Relaxed point defects in Li3TaO4 (P2/c)

Each is one defect in a periodic cell, named by the atoms that it adds and removes. Nearby atoms may have rearranged, and its site needn't be the most stable one. Unless it was free, the lattice is the bulk crystal's, which may come from another functional.

One O vacancy (Li36O47Ta12, charge -1, atomic moments summing to 0.4 μB), loosely relaxed in HSE06:
95
Lattice="6.0066 -5.9832 0.0025 6.0066 5.9832 0.0025 -2.9902 0 12.416" pbc="T T T"
O 2.357 -2.322 0.926
O 8.386 -2.317 0.929
Li 9.849 -0.736 0.935
O 5.195 -5.129 0.972
Ta 3.949 -3.71 1.028
Li 3.814 -0.735 0.973
Li 6.497 -0.739 1.035
O 5.204 0.843 0.975
Ta 3.958 2.26 1.039
Li 6.503 5.231 1.027
Li 6.792 -3.71 1.141
O 5.182 -2.294 1.095
O 2.364 0.845 1.131
Li 6.785 2.257 1.147
O 5.191 3.678 1.098
O 8.368 0.869 1.15
Li 5.337 -5.223 3.038
O 3.681 -3.795 2.999
O 0.823 -0.668 3.039
O 6.859 -0.655 3.037
O 3.691 2.144 2.991
Li 8.253 -2.286 3.094
Li 2.269 -2.222 3.079
Li 5.289 -2.033 3.132
Ta 2.217 0.598 3.105
Li 5.237 0.637 3.106
Ta 8.293 0.56 3.112
Li 5.269 4.051 3.107
O 6.912 -3.83 3.159
O 3.664 -0.654 3.184
O 9.756 -0.608 3.16
O 6.903 2.176 3.21
Li 3.738 -3.584 5.035
O 8.357 -2.231 5.075
O 2.135 0.836 5.09
O 8.195 0.879 5.063
Li 3.786 2.258 5.069
O 5.366 3.685 5.093
O 5.362 -2.331 5.153
Li 3.985 -0.748 5.184
O 5.345 0.844 5.214
Ta 6.591 2.265 5.17
Li 3.836 4.996 5.211
Ta 6.784 -3.563 5.303
O 2.166 -2.309 5.296
Li 0.779 -0.788 5.27
Li 6.666 -0.694 5.258
Li 8.441 0.659 7.104
O 6.867 2.321 7.126
Ta 2.294 3.609 7.132
O 3.672 -0.861 7.207
Li 2.308 0.716 7.188
Li 4.988 0.743 7.245
O 3.672 5.126 7.165
O 3.683 -3.687 7.316
Ta 2.435 -2.286 7.282
O 6.822 -0.868 7.324
Li -0.942 0.798 7.325
O 0.735 2.188 7.321
O 3.622 2.257 7.256
Li 5.146 3.796 7.309
Li 5.248 -2.31 7.369
O 0.839 -0.862 7.367
O 2.139 -2.179 9.227
O 5.346 0.656 9.24
O 2.136 3.856 9.235
Li 3.716 5.242 9.164
Li 3.749 -4.039 9.341
Ta 0.743 -0.555 9.322
Li 3.788 -0.638 9.314
Ta 6.803 -0.582 9.289
O -0.7 0.638 9.309
Li 3.74 2.012 9.272
Li 6.726 2.23 9.295
Li 0.788 2.284 9.301
O 5.342 -2.157 9.431
O 2.183 0.647 9.406
O 8.18 0.69 9.38
O 5.359 3.806 9.422
Li 2.241 3.732 11.249
O 3.842 -3.67 11.339
Li 2.249 -2.255 11.279
O 0.664 -0.873 11.282
O 6.67 -0.844 11.274
O 3.841 2.301 11.32
Ta 5.084 -2.253 11.378
O 3.835 -0.839 11.45
Li 2.541 0.746 11.389
Li 5.214 0.742 11.434
Li 8.531 0.737 11.383
Ta 5.064 3.724 11.376
Li -0.822 0.741 11.47
O 0.659 2.327 11.495
O 6.661 2.323 11.496
O 3.826 5.136 11.458

One O vacancy (Li36O47Ta12, charge -2), loosely relaxed in HSE06:
95
Lattice="6.0066 -5.9832 0.0025 6.0066 5.9832 0.0025 -2.9902 0 12.416" pbc="T T T"
O 2.357 -2.322 0.919
O 8.384 -2.317 0.924
Li 9.848 -0.74 0.946
O 5.193 -5.135 0.966
Ta 3.949 -3.72 1.031
Li 0.497 -0.74 1.039
Li 3.804 -0.735 0.986
Li 6.497 -0.744 1.034
O 5.207 0.842 0.963
Ta 3.953 2.254 1.035
O 5.182 -2.3 1.093
O 2.372 0.854 1.127
O 8.356 0.87 1.137
Li 6.785 2.261 1.146
O 5.191 3.676 1.085
Li 6.798 -3.723 1.156
O 3.655 -3.795 2.985
O 0.842 -0.676 3.031
O 6.849 -0.657 3.03
O 3.711 2.147 2.979
O 6.928 -3.825 3.149
Li 8.266 -2.294 3.143
Li 2.275 -2.22 3.105
Li 5.275 -2.018 3.134
O 9.732 -0.628 3.116
Ta 2.221 0.599 3.129
Li 5.242 0.646 3.111
Ta 8.291 0.553 3.105
Li 5.266 4.053 3.11
Li 5.336 -5.22 3.192
O 3.681 -0.653 3.161
O 6.891 2.174 3.205
Li 3.782 -3.693 5.073
O 5.346 -2.304 5.149
O 8.414 -2.246 5.097
O 2.208 0.849 5.076
O 8.185 0.864 5.053
Li 3.781 2.27 5.068
O 5.366 3.677 5.092
Li 3.982 -0.741 5.178
O 5.352 0.843 5.216
Ta 6.594 2.273 5.166
Li 3.886 5.061 5.24
Ta 6.704 -3.589 5.281
O 2.175 -2.322 5.297
Li 0.676 -0.662 5.286
Li 6.682 -0.706 5.259
Li 8.452 0.652 7.107
O 6.863 2.321 7.125
Ta 2.295 3.598 7.109
O 3.671 -0.858 7.21
Li 2.294 0.726 7.154
Li 4.987 0.742 7.242
Li -0.911 0.801 7.201
O 3.661 5.121 7.19
O 3.669 -3.682 7.344
Ta 2.431 -2.281 7.274
O 6.826 -0.853 7.325
O 0.74 2.214 7.329
O 3.625 2.249 7.272
Li 5.131 3.795 7.311
Li 5.247 -2.325 7.367
O 0.841 -0.869 7.376
Li 3.715 5.245 9.149
O 2.137 -2.175 9.23
O 5.344 0.65 9.246
O 2.126 3.854 9.246
Li 3.76 -4.044 9.325
Ta 0.74 -0.553 9.319
Li 3.784 -0.642 9.306
Ta 6.811 -0.59 9.283
O -0.699 0.637 9.309
Li 3.736 2.009 9.266
Li 6.731 2.227 9.293
Li 0.785 2.286 9.284
O 5.337 -2.155 9.429
O 2.181 0.648 9.412
O 8.179 0.691 9.389
O 5.361 3.804 9.424
O 3.841 -3.672 11.335
Li 2.244 -2.259 11.275
O 0.663 -0.875 11.285
O 6.663 -0.846 11.279
O 3.84 2.301 11.317
Li 2.236 3.734 11.252
Ta 5.083 -2.254 11.376
O 3.83 -0.841 11.449
Li 2.541 0.745 11.385
Li 5.218 0.739 11.425
Li 8.531 0.737 11.38
Ta 5.065 3.724 11.378
Li -0.818 0.741 11.468
O 0.657 2.326 11.482
O 6.659 2.321 11.494
O 3.827 5.137 11.46
